Relaxed point defects in Sr3Ga3SbSi2O14 (P321)

Each is one defect in a periodic cell, named by the atoms that it adds and removes. Nearby atoms may have rearranged, and its site needn't be the most stable one. Unless it was free, the lattice is the bulk crystal's, which may come from another functional.

One interstitial Cl atom (ClGa9O42Sb3Si6Sr9, charge -1), loosely relaxed in r2SCAN:
70
Lattice="8.2861 0 -5.0906 -4.143 7.176 -5.0906 4.143 7.176 5.0906" pbc="T T T"
Ga 2.2 7.168 -7.695
Ga 5.281 9.08 -7.735
Ga 5.271 5.297 -7.529
O 0.967 8.356 -6.906
O 4.144 8.593 -6.352
O 2.769 6.265 -6.204
O 5.481 5.873 -5.768
Sr -0.487 7.28 -5.179
Sr 6.494 3.252 -5.118
Sr 2.394 4.059 -5.148
Sr 2.453 10.269 -5.126
Sb 4.136 7.084 -5.045
Sr 7.825 7.094 -4.983
Sr 6.544 11.333 -5.024
O -2.777 8.503 -4.425
O 0.189 9.633 -4.061
O 6.911 0.987 -4.035
O 4.138 2.433 -4.034
O 5.593 7.837 -3.952
O 8.188 9.541 -4.031
O 2.845 8.122 -3.932
O 8.267 13.017 -3.79
O 3.777 5.659 -3.688
O 2.74 12.313 -3.473
O 0.753 3.367 -3.436
O 0.883 5.924 -3.424
O 4.663 10.556 -3.424
O 5.202 13.087 -3.414
O 8.575 3.417 -3.339
O 6.815 5.222 -3.335
O 9.318 5.902 -3.319
O -1.49 4.544 -3.233
Si 4.181 11.982 -2.751
Si 0.069 4.675 -2.713
Ga 1.094 1.782 -2.554
Si 8.263 4.848 -2.644
Ga 2.026 7.152 -2.567
Ga 5.115 8.951 -2.583
Ga 5.157 5.399 -2.522
Cl -1.472 7.227 -2.51
Si 0.11 9.719 -2.459
Si 4.196 2.396 -2.436
Si 8.2 9.491 -2.428
O -1.461 9.961 -1.984
O 4.836 3.741 -1.756
O 9.101 8.283 -1.785
O 8.705 10.878 -1.753
O 0.833 11.034 -1.785
O 2.721 2.18 -1.73
O 0.935 8.484 -1.72
O 6.726 9.284 -1.726
O 3.967 8.731 -1.186
O 4.139 11.967 -1.155
O 1.487 13.785 -1.184
O 0.133 4.677 -1.108
O 2.728 6.238 -1.12
O 11.17 6.231 -1.118
O 5.558 6.479 -1.112
O 8.282 4.824 -1.046
Sb 0.011 0.141 -0.058
Sr 2.367 10.231 -0.054
Sb 4.08 7.145 -0.006
Sr 7.716 7.173 0.023
Sr 2.316 3.988 0.124
O 2.735 8.07 1.085
O 3.973 5.58 1.193
O 5.557 7.773 1.181
Ga 5.27 5.497 2.486
Ga 2.153 7.202 2.589
O 3.771 8.696 3.629

One interstitial Cl atom (ClGa9O42Sb3Si6Sr9, charge +1), loosely relaxed in r2SCAN:
70
Lattice="8.2861 0 -5.0906 -4.143 7.176 -5.0906 4.143 7.176 5.0906" pbc="T T T"
Ga 5.203 5.372 -7.604
Ga 2.021 7.252 -7.55
Ga 5.136 8.944 -7.586
O 4.737 3.75 -6.807
O 0.894 8.494 -6.712
O 6.756 9.248 -6.719
O 5.528 6.566 -6.275
O 3.802 8.727 -6.348
O 2.749 6.253 -6.197
Cl 4.382 11.509 -5.283
Sr 7.662 7.187 -5.196
Sr 6.457 3.036 -5.125
Sr 2.333 4.073 -5.076
Sr -0.612 7.113 -5.083
Sb 4.079 7.211 -5.095
Sr 1.945 10.132 -4.978
Sr 7.017 11.059 -4.964
O 6.832 0.855 -3.985
O 4.141 2.436 -3.972
O 5.567 7.956 -4.009
O 3.953 5.646 -3.904
O -2.761 7.907 -3.945
O 2.816 8.133 -3.884
O 8.45 9.426 -3.938
O -0.164 9.505 -3.938
O 8.128 12.804 -3.84
O 6.75 5.063 -3.595
O 9.272 6.015 -3.639
O 0.51 3.357 -3.399
O -1.491 5.017 -3.389
O 0.937 5.925 -3.376
O 8.839 3.43 -3.301
O 4.92 10.698 -3.269
O 2.589 11.885 -3.161
O 4.772 13.352 -3.102
Si 8.262 4.9 -3.041
Si -0.011 4.757 -2.714
Ga 5.179 5.416 -2.575
Ga 2.089 7.121 -2.539
Ga 5.222 8.97 -2.53
Si 4.1 11.977 -2.542
Ga 0.972 12.494 -2.475
Si 4.099 2.44 -2.374
Si -0.066 9.485 -2.346
Si 8.367 9.496 -2.343
O 2.608 2.218 -1.736
O 4.658 3.847 -1.727
O 0.91 8.329 -1.729
O 6.868 9.299 -1.705
O 0.481 10.873 -1.654
O 9.291 8.335 -1.65
O 8.144 5.38 -1.47
O -0.184 1.557 -1.167
O 11.151 6.144 -1.206
O 2.868 6.229 -1.153
O 5.649 6.513 -1.189
O 4.048 8.736 -1.156
O -0.029 4.743 -1.113
O 1.417 13.617 -1.103
O 4.155 11.863 -0.953
Sr 2.327 4.058 -0.038
Sb 4.193 7.122 0.002
Sb 12.376 7.165 0.013
Sr 2.448 10.22 0.001
Sr 7.747 7.366 0.101
O 4.068 5.483 1.118
O 5.622 7.787 1.201
O 2.947 8.067 1.209
Ga 2.097 7.126 2.527
Ga 5.128 8.943 2.532

One interstitial Cl atom (ClGa9O42Sb3Si6Sr9, atomic moments summing to 0.9 μB), loosely relaxed in r2SCAN:
70
Lattice="8.2861 0 -5.0906 -4.143 7.176 -5.0906 4.143 7.176 5.0906" pbc="T T T"
Ga 2.178 7.172 -7.701
Ga 5.22 9.124 -7.733
Ga 5.211 5.194 -7.604
O 0.976 8.349 -6.88
O 2.864 6.248 -6.264
O 4.099 8.649 -6.337
O 5.549 5.929 -5.848
Sr 2.382 4.041 -5.15
Sr -0.492 7.28 -5.167
Sr 6.535 3.217 -5.093
Sr 2.419 10.293 -5.097
Sb 4.105 7.154 -5.046
Sr 6.516 11.34 -5.041
Sr 7.914 7.155 -4.879
O -2.707 8.415 -4.349
O 6.979 0.976 -4.006
O 4.148 2.394 -4.028
O 5.593 7.887 -4.005
O 0.159 9.591 -4.048
O 8.215 9.603 -3.989
O 3.928 5.585 -3.854
O 2.805 8.093 -3.918
O 8.262 12.958 -3.851
O 2.74 12.314 -3.467
O 0.761 3.396 -3.417
O 8.569 3.429 -3.401
O 6.823 5.241 -3.351
O 0.835 5.97 -3.402
O 4.66 10.561 -3.415
O 5.199 13.093 -3.426
O 9.34 5.888 -3.311
O -1.49 4.557 -3.242
Si 0.061 4.694 -2.695
Si 8.262 4.844 -2.661
Si 4.182 11.99 -2.746
Ga 1.107 1.799 -2.561
Ga 5.12 8.956 -2.584
Ga 5.17 5.383 -2.521
Ga 1.963 7.194 -2.528
Si 0.072 9.729 -2.454
Si 4.201 2.377 -2.431
Si 8.207 9.49 -2.392
Cl -1.626 7.182 -2.311
O -1.496 9.935 -1.978
O 4.829 3.737 -1.76
O 9.114 8.279 -1.776
O 0.809 11.036 -1.799
O 2.728 2.168 -1.724
O 0.864 8.482 -1.692
O 6.728 9.265 -1.716
O 8.703 10.869 -1.668
O -0.314 1.553 -1.415
O 2.768 6.225 -1.184
O 3.945 8.734 -1.208
O 1.508 13.757 -1.18
O 0.118 4.715 -1.093
O 8.278 4.785 -1.066
O 11.194 6.243 -1.137
O 5.556 6.505 -1.145
O 4.16 11.983 -1.15
Sb 0.042 0.126 -0.07
Sr 2.372 10.252 -0.07
Sb 4.079 7.152 -0.023
Sr 7.705 7.164 0.024
Sr 2.318 3.983 0.092
O 2.715 8.06 1.064
O 3.983 5.571 1.156
O 5.54 7.779 1.177
Ga 5.259 5.502 2.474
Ga 2.153 7.196 2.582

One interstitial Al atom (AlGa9O42Sb3Si6Sr9, charge +3), loosely relaxed in r2SCAN:
70
Lattice="8.2861 0 -5.0906 -4.143 7.176 -5.0906 4.143 7.176 5.0906" pbc="T T T"
Ga 5.203 5.473 -7.733
Ga 2.203 7.063 -7.686
Ga 5.148 8.99 -7.726
O 4.698 3.899 -6.839
O 0.938 8.253 -6.574
O 5.628 6.478 -6.252
O 4.088 8.805 -6.23
O 2.62 6.525 -5.925
Sr -1.136 6.94 -5.405
Sr 6.455 11.201 -5.176
Sr 6.467 3.203 -5.142
Sb 4.334 7.24 -5.057
Sr 7.763 7.169 -5.056
Sr 2.56 10.59 -5.115
Sr 2.513 4.077 -5.039
Al 1.448 7.601 -4.88
O 0.272 8.814 -4.113
O 8.264 9.753 -4.058
O 6.874 1.103 -3.868
O 4.05 5.711 -3.854
O -2.863 7.713 -3.931
O 5.694 7.994 -3.923
O 2.861 8.188 -3.95
O 4.21 2.342 -3.837
O 0.989 6.212 -3.669
O 7.77 12.978 -3.602
O 8.808 3.39 -3.48
O -1.468 5.124 -3.524
O 0.67 3.562 -3.423
O 6.768 4.995 -3.355
O 9.208 5.953 -3.447
O 4.632 10.63 -3.417
O 2.664 12.377 -3.356
O 5.036 13.21 -3.327
Si 0.065 5.006 -2.891
Si 8.283 4.782 -2.758
Si 4.127 12.02 -2.691
Ga 1.007 1.918 -2.596
Ga 10.305 7.207 -2.606
Ga 0.98 12.418 -2.601
Ga 5.204 9.091 -2.538
Si 0.108 9.252 -2.541
Si 8.274 9.697 -2.456
Ga 5.162 5.33 -2.433
Ga 2.375 7.319 -2.331
Si 4.169 2.313 -2.238
O 0.824 10.652 -2.157
O -1.418 9.326 -1.986
O 9.192 8.495 -1.837
O 6.798 9.483 -1.719
O 2.644 2.065 -1.646
O 4.724 3.709 -1.577
O 0.956 8.209 -1.602
O 3.875 8.553 -1.366
O 0.107 5.056 -1.294
O -0.155 1.573 -1.211
O 8.365 4.753 -1.163
O 3.044 6.082 -1.221
O 4.1 11.931 -1.096
O 5.705 6.398 -1.031
O 10.758 6.366 -1.029
O 0.982 13.213 -0.962
Sr 2.217 4.124 -0.09
Sr 2.323 10.238 -0.069
Sb 4.218 7.11 0.043
Sb 12.152 7.213 0.02
Sr 7.854 7.259 -0.024
O 5.605 7.943 1.14
O 2.853 8.085 1.094
O 3.889 5.565 1.22

One interstitial Al atom (AlGa9O42Sb3Si6Sr9, charge +1), loosely relaxed in r2SCAN:
70
Lattice="8.2861 0 -5.0906 -4.143 7.176 -5.0906 4.143 7.176 5.0906" pbc="T T T"
Ga 5.295 5.385 -7.773
Ga 1.964 7.06 -7.695
Ga 5.09 9.051 -7.514
O 5.103 3.7 -7
O 2.845 5.75 -6.708
O 0.955 8.321 -6.742
O 6.719 9.441 -6.7
O 5.502 6.548 -6.367
O 4 9.212 -6.029
Sb 3.868 6.619 -5.282
Sr 2.137 3.836 -5.086
Sr 7.605 7.173 -5.065
Sr 6.54 11.343 -5.083
Sr 6.451 3.131 -4.977
Sr -0.6 7.203 -5.016
Sr 1.859 10.539 -4.986
Al 4.227 9.083 -4.303
O 4.217 5.023 -4.194
O 8.329 12.684 -4.125
O 6.903 0.805 -3.963
O 4.158 2.196 -3.96
O 8.34 9.465 -4.009
O -0.191 9.575 -3.926
O -2.765 7.904 -3.813
O 5.536 7.983 -3.843
O 2.702 8.715 -3.552
O -1.321 5.199 -3.488
O 9.274 5.901 -3.511
O 1.145 5.952 -3.463
O 4.991 13.064 -3.462
O 8.716 3.397 -3.385
O 4.721 10.531 -3.441
O 0.529 3.382 -3.297
O 6.79 5.129 -3.329
O 2.592 12.159 -3.325
Si 8.284 4.839 -2.713
Si 0.1 4.87 -2.733
Si 4.091 11.895 -2.732
Ga 5.073 5.364 -2.589
Ga 2.041 7.339 -2.556
Ga 1.044 1.758 -2.477
Si 4.137 2.299 -2.375
Si 8.49 9.528 -2.426
Si -0.096 9.57 -2.324
Ga 5.596 8.468 -2.112
O 4.638 3.758 -1.776
O 2.669 2.148 -1.665
O 0.737 8.3 -1.674
O 9.279 8.278 -1.705
O 0.575 10.937 -1.7
O 7.047 9.42 -1.629
O 3.094 6.306 -1.417
O 5.664 6.66 -1.302
O 1.523 13.83 -1.207
O -0.148 1.668 -1.093
O 0.06 4.947 -1.14
O 8.415 4.984 -1.132
O 4.141 11.906 -1.136
O 4.238 8.887 -0.964
Sb 0.047 0.042 -0.003
Sr 2.22 4.082 -0.017
Sb 4.163 7.176 0.034
Sr 7.807 7.157 0.041
Sr 2.364 10.312 0.021
O 4.131 5.468 1
O 2.8 8.036 1.115
O 5.603 7.807 1.217
Ga 2.066 7.089 2.504
Ga 5.087 5.432 2.629
O 3.097 6.196 3.723

One interstitial Al atom (AlGa9O42Sb3Si6Sr9, charge +2, atomic moments summing to 0.8 μB), loosely relaxed in r2SCAN:
70
Lattice="8.2861 0 -5.0906 -4.143 7.176 -5.0906 4.143 7.176 5.0906" pbc="T T T"
Ga 5.289 5.48 -7.709
Ga 2.213 7.027 -7.702
Ga 5.239 8.937 -7.688
O 4.782 3.943 -6.765
O 0.884 8.189 -6.653
O 5.829 6.862 -6.616
O 4.109 8.875 -6.226
O 2.536 6.473 -5.961
Sr -1.149 6.902 -5.447
Sr 6.535 3.155 -5.112
Sb 4.432 7.249 -5.09
Sr 7.877 7.162 -5.097
Sr 6.377 11.203 -5.115
Sr 2.532 4.14 -4.984
Sr 2.53 10.561 -5.005
Al 1.466 7.558 -4.929
O 0.225 8.717 -4.214
O -2.858 7.918 -4.13
O 5.807 8.093 -3.951
O 2.84 8.203 -4.005
O 8.338 9.885 -4.035
O 6.811 1.05 -3.923
O 4.194 2.397 -3.829
O 0.992 6.157 -3.669
O -1.452 5.082 -3.584
O 7.858 13.028 -3.557
O 0.669 3.536 -3.45
O 8.743 3.376 -3.412
O 6.712 5.003 -3.35
O 3.809 5.851 -3.442
O 9.172 5.949 -3.387
O 4.514 10.59 -3.398
O 5.154 13.073 -3.4
O 2.713 12.565 -3.291
Si 0.058 4.967 -2.904
Si 8.233 4.777 -2.716
Si 0.197 9.223 -2.657
Si 4.144 12.02 -2.684
Ga 0.987 1.916 -2.609
Ga 10.299 7.219 -2.565
Ga 1.007 12.389 -2.589
Ga 5.215 9.089 -2.534
O 1.118 10.558 -2.481
Ga 2.469 7.148 -2.431
Si 8.299 9.769 -2.434
Ga 5.157 5.269 -2.349
Si 4.142 2.295 -2.232
O -1.313 9.555 -2.127
O 9.126 8.497 -1.826
O 2.61 2.058 -1.655
O 0.99 8.156 -1.715
O 6.791 9.644 -1.749
O 4.709 3.649 -1.499
O 3.907 8.477 -1.386
O -0.243 1.478 -1.316
O 0.044 4.958 -1.3
O 8.265 4.792 -1.119
O 4.133 11.924 -1.093
O 2.795 6.13 -0.956
O 10.725 6.335 -0.999
O 5.631 6.294 -0.906
O 0.949 13.054 -0.892
Sr 2.343 10.223 -0.142
Sr 2.224 4.042 0.036
Sr 7.824 7.225 0.016
Sb 12.153 7.183 0.007
Sb 4.14 7.103 0.097
O 5.57 7.953 1.125
O 2.8 8.138 1.127
O 3.821 5.614 1.366

One interstitial Na atom (Ga9NaO42Sb3Si6Sr9, charge +1), loosely relaxed in r2SCAN:
70
Lattice="8.2861 0 -5.0906 -4.143 7.176 -5.0906 4.143 7.176 5.0906" pbc="T T T"
Ga 2.146 7.176 -7.696
Ga 5.065 9.032 -7.743
Ga 5.075 5.314 -7.555
O 1.037 8.435 -6.874
O 6.758 9.43 -6.936
O 4.642 3.75 -6.707
O 2.946 6.227 -6.342
O 4.037 8.782 -6.256
O 5.653 6.478 -6.231
Sr -0.453 7.203 -5.364
Sr 6.552 3.135 -5.095
Sr 2.395 4.058 -5.126
Sb -4.066 7.169 -5.113
Sb 4.169 7.189 -5.102
Sr 2.367 10.287 -5.121
Sr 6.495 11.24 -5.12
Sr 7.808 7.209 -4.834
O 4.177 2.405 -4.03
O -2.595 7.896 -3.99
O 2.807 8.084 -3.976
O 0.064 9.56 -4.027
O 7.162 0.982 -3.879
O 3.986 5.599 -3.946
O 5.595 7.869 -3.927
O 8.278 9.592 -3.938
O 8.177 12.762 -3.938
O 8.763 3.429 -3.476
O 0.627 3.408 -3.405
O 6.821 5.111 -3.4
O 0.79 6.041 -3.385
O 4.747 10.582 -3.394
O 2.697 12.197 -3.428
O 5.099 13.174 -3.414
O -1.527 4.926 -3.273
O 9.283 5.953 -3.335
Si 0.012 4.747 -2.699
Si 8.288 4.808 -2.715
Si 4.179 11.977 -2.745
Ga 1.088 1.8 -2.567
Ga 5.176 5.415 -2.566
Na -1.084 7.182 -2.554
Ga 2.048 7.194 -2.566
Ga 5.164 8.978 -2.533
Si 4.201 2.414 -2.436
Si 0.005 9.623 -2.43
Si 8.27 9.542 -2.337
O 2.729 2.134 -1.741
O 4.725 3.807 -1.744
O 0.803 8.345 -1.73
O 9.215 8.365 -1.697
O 6.786 9.297 -1.676
O 0.608 10.973 -1.74
O -0.116 1.577 -1.206
O 2.809 6.255 -1.193
O 5.569 6.548 -1.188
O 3.931 8.784 -1.194
O 1.506 13.659 -1.19
O 8.283 4.745 -1.121
O 0.066 4.782 -1.103
O 11.161 6.26 -1.136
O 4.177 11.992 -1.143
Sr 2.375 4.06 -0.024
Sb 4.109 7.19 -0.024
Sr 7.701 7.163 -0.017
Sr 2.345 10.328 0.008
O 3.991 5.59 1.142
O 5.575 7.832 1.147
O 2.795 8.109 1.134
Ga 5.214 5.4 2.487
Ga 2.128 7.196 2.576

One interstitial Na atom (Ga9NaO42Sb3Si6Sr9, charge -1), loosely relaxed in r2SCAN:
70
Lattice="8.2861 0 -5.0906 -4.143 7.176 -5.0906 4.143 7.176 5.0906" pbc="T T T"
Ga 4.997 9.004 -7.778
Ga 2.27 6.955 -7.742
Ga 4.968 5.198 -7.543
O 6.754 9.463 -6.919
O 4.828 3.608 -6.628
O 5.47 6.522 -6.328
O 4.095 8.884 -6.167
O 2.576 6.404 -5.995
Sr -0.258 7.194 -5.473
Sr 2.338 4.023 -5.062
Sb -3.776 7.082 -5.102
Sb 4.085 7.247 -5.081
Sr 2.348 10.326 -5.126
Sr 6.498 11.256 -5.116
Sr 6.637 3.014 -5
Sr 7.777 7.199 -4.863
O 4.214 2.438 -4.089
O -2.354 8.24 -4.132
O 0.146 9.691 -3.974
O 3.962 5.623 -3.947
O 5.586 7.864 -3.944
O 2.807 8.167 -3.874
O 8.375 9.531 -3.89
O 7.414 0.973 -3.682
O 8.765 3.477 -3.43
O 6.84 5.153 -3.438
O 0.757 5.993 -3.371
O 9.287 5.99 -3.384
O 4.781 10.609 -3.382
O 2.597 12.032 -3.367
O 0.528 3.348 -3.3
O -1.611 4.955 -3.294
O 7.501 12.546 -3.259
O 4.875 13.264 -3.314
Si -0.068 4.722 -2.675
Si 8.301 4.873 -2.722
Si 4.089 11.943 -2.713
Ga 5.196 5.443 -2.621
Na -1.174 7.183 -2.604
Ga 2.015 7.176 -2.561
Si 4.261 2.435 -2.493
Ga 5.185 8.984 -2.547
Si 0.008 9.649 -2.381
Si 8.341 9.469 -2.286
O 5.242 1.277 -1.902
O 2.764 2.277 -1.815
O 4.82 3.825 -1.808
O 9.222 8.225 -1.651
O 0.748 8.306 -1.737
O 6.82 9.305 -1.686
O 0.649 10.959 -1.62
O 5.578 6.629 -1.297
O 3.871 8.769 -1.285
O -0.206 1.449 -1.231
O 2.796 6.219 -1.219
O -0.066 4.837 -1.079
O 8.277 4.865 -1.123
O 4.116 11.899 -1.102
Sb 4.114 7.197 -0.097
Sr 2.404 3.999 0.02
Sr 7.644 7.176 0.023
Sr 2.405 10.262 0.051
O 5.556 8.08 0.904
O 4.141 5.549 0.96
O 2.79 8.052 1.086
Ga 5.077 5.422 2.546
Ga 2.218 7.161 2.587
Ga 5.285 8.793 2.578
O 5.871 6.901 3.379
O 3.189 5.992 3.58

One interstitial Na atom (Ga9NaO42Sb3Si6Sr9, atomic moments summing to 0.8 μB), loosely relaxed in r2SCAN:
70
Lattice="8.2861 0 -5.0906 -4.143 7.176 -5.0906 4.143 7.176 5.0906" pbc="T T T"
Ga 5.037 9.01 -7.753
Ga 2.233 7.075 -7.731
Ga 5.056 5.251 -7.534
O 1.059 8.404 -6.927
O 6.761 9.466 -6.91
O 4.704 3.685 -6.648
O 2.764 6.274 -6.158
O 5.587 6.477 -6.243
O 4.054 8.788 -6.228
Sr -0.394 7.197 -5.397
Sr 6.579 3.094 -5.05
Sr 2.37 4.022 -5.076
Sb -3.981 7.137 -5.122
Sb 4.129 7.189 -5.081
Sr 2.374 10.281 -5.139
Sr 6.493 11.263 -5.108
Sr 7.783 7.212 -4.839
O 4.199 2.397 -4.052
O -2.458 7.993 -3.997
O 0.1 9.642 -3.995
O 3.965 5.596 -3.921
O 5.585 7.845 -3.92
O 2.816 8.121 -3.924
O 8.311 9.588 -3.919
O 7.264 1.025 -3.802
O 7.847 12.76 -3.596
O 8.778 3.441 -3.464
O 2.677 12.118 -3.461
O 6.833 5.124 -3.418
O 0.779 6.025 -3.381
O 9.285 5.956 -3.382
O 4.765 10.581 -3.405
O 5.03 13.192 -3.398
O 0.598 3.38 -3.349
O -1.562 4.927 -3.298
Si 4.149 11.956 -2.753
Si -0.017 4.735 -2.695
Si 8.3 4.826 -2.729
Ga 5.191 5.412 -2.581
Ga 2.033 7.194 -2.557
Si 4.238 2.4 -2.456
Na -1.116 7.173 -2.526
Ga 5.164 8.978 -2.546
Si 0.005 9.659 -2.399
Si 8.284 9.518 -2.317
O 2.752 2.202 -1.762
O 4.791 3.791 -1.772
O 9.19 8.296 -1.699
O 0.796 8.359 -1.721
O 6.783 9.307 -1.685
O 0.628 11.006 -1.685
O 11.232 6.161 -1.251
O -0.167 1.575 -1.217
O 2.807 6.238 -1.205
O 5.575 6.561 -1.222
O 3.895 8.767 -1.243
O -0.001 4.836 -1.1
O 8.283 4.785 -1.134
O 4.132 11.939 -1.147
Sb 4.113 7.194 -0.056
Sr 2.383 4.045 -0.016
Sr 7.686 7.157 -0.004
Sr 2.374 10.281 0.016
O 5.576 7.962 1.011
O 4.031 5.588 1.086
O 2.794 8.09 1.114
Ga 5.207 5.406 2.476
Ga 2.147 7.177 2.566
Ga 5.257 8.879 2.562
O 5.78 6.766 3.553

One interstitial Mg atom (Ga9MgO42Sb3Si6Sr9, charge +2), loosely relaxed in r2SCAN:
70
Lattice="8.2861 0 -5.0906 -4.143 7.176 -5.0906 4.143 7.176 5.0906" pbc="T T T"
Ga 4.931 8.989 -7.81
Ga 2.161 7.161 -7.722
Ga 4.933 5.326 -7.49
O 6.696 9.287 -7.009
O 1.097 8.451 -6.904
O 4.629 3.733 -6.661
O 3.098 6.184 -6.453
O 5.728 6.549 -6.28
O 4.044 8.802 -6.223
Sr -0.408 7.221 -5.453
Sr 6.466 11.207 -5.155
Sr 6.565 3.126 -5.087
Sr 2.417 4.028 -5.119
Sb 4.186 7.207 -5.102
Sr 2.365 10.288 -5.121
Sr 7.836 7.222 -4.715
O 4.211 2.398 -4.05
O 2.708 8.004 -4.054
O 4.027 5.587 -3.998
O 0.052 9.58 -4.047
O 8.179 12.71 -3.98
O -2.51 7.794 -3.941
O 5.576 7.879 -3.907
O 8.262 9.611 -3.913
O 7.316 0.982 -3.811
O 8.757 3.425 -3.492
O 0.617 3.485 -3.37
O 6.835 5.131 -3.389
O 4.759 10.583 -3.386
O 2.693 12.171 -3.4
O 5.093 13.188 -3.426
O 9.321 5.92 -3.314
O 0.557 6.186 -3.277
O -1.603 4.977 -3.186
Si 8.296 4.798 -2.707
Si 4.191 11.977 -2.739
Ga 1.094 1.84 -2.582
Si -0.06 4.773 -2.636
Ga 5.18 5.425 -2.574
Ga 2.011 7.229 -2.551
Si 4.232 2.419 -2.458
Mg -1.208 7.195 -2.535
Ga 5.153 8.986 -2.505
Si -0.059 9.613 -2.457
Si 8.261 9.535 -2.313
O 2.757 2.117 -1.772
O 4.729 3.817 -1.758
O 0.658 8.284 -1.751
O 9.207 8.347 -1.697
O 6.776 9.277 -1.652
O 0.515 10.952 -1.734
O 3.822 8.782 -1.256
O -0.037 1.564 -1.163
O 2.765 6.259 -1.202
O 5.526 6.591 -1.212
O 1.545 13.593 -1.194
O 8.277 4.729 -1.114
O 11.183 6.265 -1.137
O 4.234 12.012 -1.136
O 0.035 4.779 -1.046
Sr 2.372 4.069 -0.04
Sb 4.069 7.218 -0.039
Sr 7.667 7.158 -0.025
Sr 2.301 10.395 0.043
Sb 0.132 14.291 -0.037
O 3.984 5.623 1.136
O 5.542 7.92 1.087
O 2.759 8.134 1.129
Ga 5.19 5.363 2.479
Ga 2.139 7.192 2.58

One interstitial Mg atom (Ga9MgO42Sb3Si6Sr9), loosely relaxed in r2SCAN:
70
Lattice="8.2861 0 -5.0906 -4.143 7.176 -5.0906 4.143 7.176 5.0906" pbc="T T T"
Ga 4.947 9.003 -7.789
Ga 2.198 7.086 -7.732
Ga 4.896 5.351 -7.475
O 1.106 8.349 -6.914
O 4.728 3.698 -6.675
O 3.153 5.957 -6.677
O 5.881 6.62 -6.448
O 3.998 8.675 -6.254
Sr -0.478 7.263 -5.501
Sr 6.584 3.05 -5.121
Sr 2.398 4.065 -5.127
Sr 6.481 11.13 -5.088
Sb 4.433 7.182 -4.997
Sr 2.455 10.178 -5.008
Sr 7.963 7.238 -4.878
O 0.028 9.63 -4.183
O 5.839 8.258 -4.078
O 8.349 12.602 -4.101
O 4.311 2.453 -4.028
O -2.484 7.808 -3.945
O 8.395 9.593 -3.922
O 7.326 0.903 -3.847
O 8.534 3.4 -3.503
O 3.104 8.214 -3.54
O 2.688 12.241 -3.489
O 5.075 13.22 -3.536
O 0.61 3.388 -3.43
O 6.666 5.2 -3.415
O 0.623 6.088 -3.427
O 4.726 10.635 -3.368
O 9.23 5.876 -3.294
O -1.548 4.957 -3.214
O 3.193 5.316 -3.054
Si 4.174 12.047 -2.794
Si -0.001 4.704 -2.714
Si 8.125 4.791 -2.724
Mg -1.128 7.02 -2.706
Ga 1.117 1.804 -2.57
Ga 2.166 6.909 -2.61
Si -0.113 9.624 -2.586
Ga 4.964 5.339 -2.538
Ga 10.377 7.123 -2.49
Ga 5.051 8.96 -2.534
Si 4.309 2.401 -2.434
Si 8.281 9.521 -2.321
O -1.677 9.732 -2.079
O 0.379 8.176 -1.988
O 0.681 10.863 -1.856
O 2.806 2.137 -1.796
O 4.943 3.697 -1.663
O 9.172 8.294 -1.67
O 6.78 9.322 -1.705
O 5.313 6.689 -1.315
O 1.545 13.6 -1.261
O 4.194 12.149 -1.196
O 0.058 1.574 -1.092
O 0.119 4.735 -1.125
O 8.128 4.732 -1.131
O 11.177 6.228 -1.123
O 4.042 9.036 -0.967
O 2.391 6.666 -0.788
Sr 2.357 4.14 -0.065
Sr 7.589 7.113 -0.106
Sb 0.162 14.25 -0.052
Sb 4.024 7.354 0.048
Sr 2.288 10.458 0.059
O 3.933 5.671 1.147
O 5.61 7.823 1.159
O 2.898 8.257 1.405
Ga 5.195 5.347 2.425

One interstitial Mg atom (Ga9MgO42Sb3Si6Sr9, charge +1, atomic moments summing to 0.9 μB), loosely relaxed in r2SCAN:
70
Lattice="8.2861 0 -5.0906 -4.143 7.176 -5.0906 4.143 7.176 5.0906" pbc="T T T"
Ga 4.96 9.014 -7.79
Ga 2.162 7.14 -7.743
Ga 4.904 5.371 -7.468
O 6.678 9.468 -7.034
O 1.093 8.431 -6.924
O 4.699 3.733 -6.677
O 3.103 6.07 -6.582
O 5.807 6.59 -6.348
O 4.017 8.885 -6.242
Sr -0.439 7.234 -5.475
Sr 6.47 11.202 -5.165
Sr 6.591 3.089 -5.113
Sr 2.398 4.072 -5.116
Sr 2.348 10.325 -5.127
Sb 4.16 7.273 -5.035
Sr 7.799 7.239 -4.799
O 4.238 2.426 -4.057
O -0.001 9.603 -4.118
O 8.249 12.66 -4.03
O -2.497 7.796 -3.928
O 2.764 8.235 -3.866
O 8.288 9.589 -3.913
O 7.325 0.951 -3.83
O 5.631 7.833 -3.784
O 3.658 5.689 -3.632
O 8.709 3.434 -3.522
O 5.071 13.206 -3.481
O 0.573 3.393 -3.427
O 6.758 5.114 -3.419
O 0.684 6.054 -3.414
O 4.8 10.601 -3.38
O 2.702 12.176 -3.435
O 9.252 5.943 -3.337
O -1.559 5.023 -3.222
Si 4.196 11.992 -2.767
Si -0.023 4.723 -2.702
Si 8.236 4.803 -2.737
Ga 1.091 1.804 -2.574
Ga 5.127 5.439 -2.554
Mg -1.179 7.083 -2.617
Ga 2.069 7.093 -2.616
Si 4.239 2.424 -2.464
Ga 5.161 9.011 -2.47
Si -0.069 9.582 -2.521
Si 8.288 9.54 -2.309
O 0.513 8.145 -1.914
O 2.762 2.119 -1.791
O 0.645 10.857 -1.788
O 4.738 3.8 -1.738
O 9.225 8.347 -1.677
O 6.81 9.31 -1.631
O 4.224 12.049 -1.166
O 1.553 13.568 -1.204
O 0.006 1.559 -1.124
O 0.089 4.737 -1.115
O 8.24 4.77 -1.144
O 11.176 6.256 -1.128
O 5.491 6.515 -1.125
O 3.954 8.858 -1.101
O 2.64 6.384 -1.029
Sr 2.368 4.078 -0.043
Sb 4.069 7.235 0.029
Sr 7.652 7.161 -0.049
Sb 0.154 14.267 -0.041
Sr 2.324 10.418 0.067
O 3.928 5.624 1.205
O 5.584 7.825 1.165
O 2.825 8.186 1.239
Ga 5.208 5.329 2.472
Ga 2.118 7.158 2.579
